Relaxed structures: Hg0.3125Mg0.6875S/MgS on Hg0.3125Mg0.6875S(001)

Each layer is strained to the substrate's lattice, and an alloy is one quasirandom cell.

Bulk Hg0.3125Mg0.6875S, strained in its (001) plane (5 Hg, 11 Mg and 16 S atoms), relaxed in r2SCAN+rVV10:
32
Lattice="8.102 0 0 0 8.102 0 0 0 11.4378" pbc="T T T"
Hg 0.019 4.075 0.748
Mg 4.05 4.067 0.723
Hg 0.01 8.091 0.715
Hg 4.041 8.072 0.669
S 2.109 4.05 2.219
S 6.006 4.137 2.178
S 6.069 8.044 2.232
S 2.034 8.087 2.267
Mg 2.025 2.027 3.601
Mg 2.027 6.057 3.635
Hg 6.06 2.054 3.662
Mg 6.075 6.075 3.654
S 4.053 6.077 5.027
S 8.1 6.063 5.015
S 0.083 2.014 5.092
S 3.949 2.028 5.111
Mg 4.052 4.072 6.438
Mg 8.084 4.057 6.425
Mg 4.053 8.083 6.438
Mg 8.099 8.065 6.439
S 6.072 4.052 7.826
S 2.016 4.159 7.77
S 2.031 8.016 7.798
S 6.072 8.097 7.835
Hg 2.061 2.049 9.206
Mg 6.075 2.027 9.212
Mg 6.059 6.074 9.23
Mg 2.027 6.076 9.269
S 8.049 2.036 10.646
S 4.048 5.983 10.635
S 8.091 6.076 10.583
S 4.137 2.099 10.707

A superlattice of the two layers (9 Hg, 39 Mg and 48 S atoms), relaxed in r2SCAN:
96
Lattice="8.102 0 0 0 8.102 0 0 0 33.7622" pbc="T T T"
Hg 0.024 8.101 0.739
Hg 4.03 8.082 0.7
Mg 4.037 4.047 0.761
Hg 0.033 4.065 0.766
S 6.011 4.126 2.187
S 6.072 8.049 2.246
S 2.11 4.052 2.265
S 2.033 8.099 2.319
Mg 2.023 2.038 3.647
Hg 6.063 2.053 3.691
Mg 2.033 6.063 3.664
Mg 6.079 6.07 3.654
S 4.067 6.079 5.038
S 8.096 6.073 5.032
S 0.08 2.031 5.13
S 3.954 2.031 5.144
Mg 4.065 4.083 6.453
Mg 8.086 4.078 6.454
Mg 4.065 8.078 6.45
Mg 8.091 8.076 6.455
S 6.074 4.053 7.849
S 2.026 4.167 7.785
S 2.034 8.011 7.802
S 6.071 8.094 7.858
Hg 2.057 2.046 9.208
Mg 6.067 2.025 9.23
Mg 2.038 6.081 9.284
Mg 6.06 6.069 9.25
S 8.097 6.078 10.591
S 8.044 2.033 10.656
S 4.132 2.092 10.72
S 4.052 5.979 10.651
Hg 4.045 8.066 12.128
Hg 0.012 4.075 12.192
Mg 4.043 4.058 12.163
Hg 0.008 8.089 12.169
S 5.995 4.14 13.624
S 2.108 4.055 13.66
S 6.07 8.031 13.697
S 2.034 8.092 13.723
Mg 2.025 2.039 15.041
Hg 6.054 2.056 15.106
Mg 2.033 6.057 15.072
Mg 6.071 6.062 15.116
S 0.086 2.037 16.526
S 0.011 6.064 16.463
S 4.04 6.071 16.484
S 3.942 2.031 16.555
Mg 0.009 4.067 17.879
Mg 4.035 4.069 17.889
Mg 0.009 8.086 17.856
Mg 4.036 8.084 17.877
S 6.076 4.054 19.243
S 6.079 8.097 19.23
S 2.019 4.064 19.276
S 2.016 8.089 19.263
Mg 2.022 2.022 20.625
Mg 6.076 2.021 20.612
Mg 6.076 6.079 20.622
Mg 2.021 6.079 20.65
S 4.053 2.023 21.998
S 8.096 2.024 22
S 4.057 6.077 22.01
S 8.091 6.076 22.013
Mg 4.052 0.002 23.38
Mg 8.098 0.002 23.38
Mg 4.052 4.047 23.38
Mg 8.098 4.047 23.38
S 6.076 0 24.758
S 2.023 4.049 24.756
S 6.076 4.049 24.76
S 2.024 8.101 24.753
Mg 2.022 2.022 26.131
Mg 6.079 2.022 26.132
Mg 2.022 6.077 26.132
Mg 6.079 6.077 26.132
S -0.001 2.017 27.513
S 4.051 2.021 27.5
S -0.001 6.081 27.516
S 4.051 6.078 27.503
Mg 4.055 0 28.878
Mg 8.1 0 28.904
Mg 4.054 4.048 28.869
Mg 8.1 4.047 28.881
S 2.031 4.044 30.241
S 2.04 0.003 30.265
S 6.064 0.001 30.277
S 6.072 4.045 30.252
Mg 2.047 2.032 31.636
Mg 6.058 2.032 31.648
Mg 2.047 6.066 31.615
Mg 6.058 6.065 31.636
S 0.012 6.077 32.942
S 0.008 2.034 32.965
S 4.047 2.107 33.038
S 4.041 5.975 33.016
